Ag2ZnHfTe4 (I-42m)

This crystal was derived from Ag2ZnSnTe4 (I-42m; itself a constructed crystal) by replacing Sn by Hf.

Method
The geometry is from r2SCAN (our DFT code, 500 eV cutoff) under symmetry constraints. Values from the hybrid HSE06 (our DFT code) and PBEsol (our DFT code) follow a separate relaxation.

Computing times, on virtual CPUs of a shared AMD EPYC server
Method | k-points | One run
r2SCAN (our DFT code) | 9×9×9 | 2.4 min on 2 CPUs
PBEsol (our DFT code) | 9×9×9 | 2.9 min on 1 CPU
MS-PBEl (VASP) | 9×9×9 | not given
HSE06 (our DFT code) | 9×9×9 | 2.5 min on 16 CPUs
SCAN0 (VASP) | 3×3×3 | not given
One run is the wall time to compute the 8-atom cell from scratch, at fixed geometry with those k-points, plus any analysis of its bands, orbitals and charges, which differs between methods. Semilocal runs correct the energies, forces and stresses of SCAN0 (VASP) for a coarse k-mesh, and a single run's time leaves them out.

Spin-orbit coupling is left out of the properties listed below, though the crystal holds Te.

Structure
data_Ag2ZnHfTe4
_symmetry_space_group_name_H-M 'I-42m'
_symmetry_Int_Tables_number 121
_cell_length_a 6.323
_cell_length_b 6.323
_cell_length_c 12.825
_cell_angle_alpha 90
_cell_angle_beta 90
_cell_angle_gamma 90
loop_
_atom_site_label
_atom_site_fract_x
_atom_site_fract_y
_atom_site_fract_z
Zn1 0 0 0
Ag1 0 0.5 0.25
Hf1 0 0 0.5
Te1 0.2452 0.2452 0.1196

Properties
Property | Method and value
Band gap (eV) | r2SCAN gives 0.87, HSE06 gives 1.33, PBEsol gives 0.58
Formation energy (eV/atom) | r2SCAN gives −0.423, HSE06 gives −0.477, PBEsol gives −0.253
Volume per atom (Å³) | r2SCAN gives 32.05, HSE06 gives 32.46, PBEsol gives 30.88
Bulk modulus (GPa) | PBEsol gives 49
Harmonic-mean electron mass (m_e) | r2SCAN gives 0.526, HSE06 gives 0.506, PBEsol gives 0.502

In r2SCAN the gap is indirect; the valence edge is mainly Te p; the conduction edge is mainly Hf d. SCAN0 typically makes a semiconductor's gap 0.7 eV too wide. The hybrid SCAN0 in the program VASP disagrees on the band gap, giving 2.13 eV.

Stability
At 0 K, r2SCAN finds no imaginary vibration at the zone centre.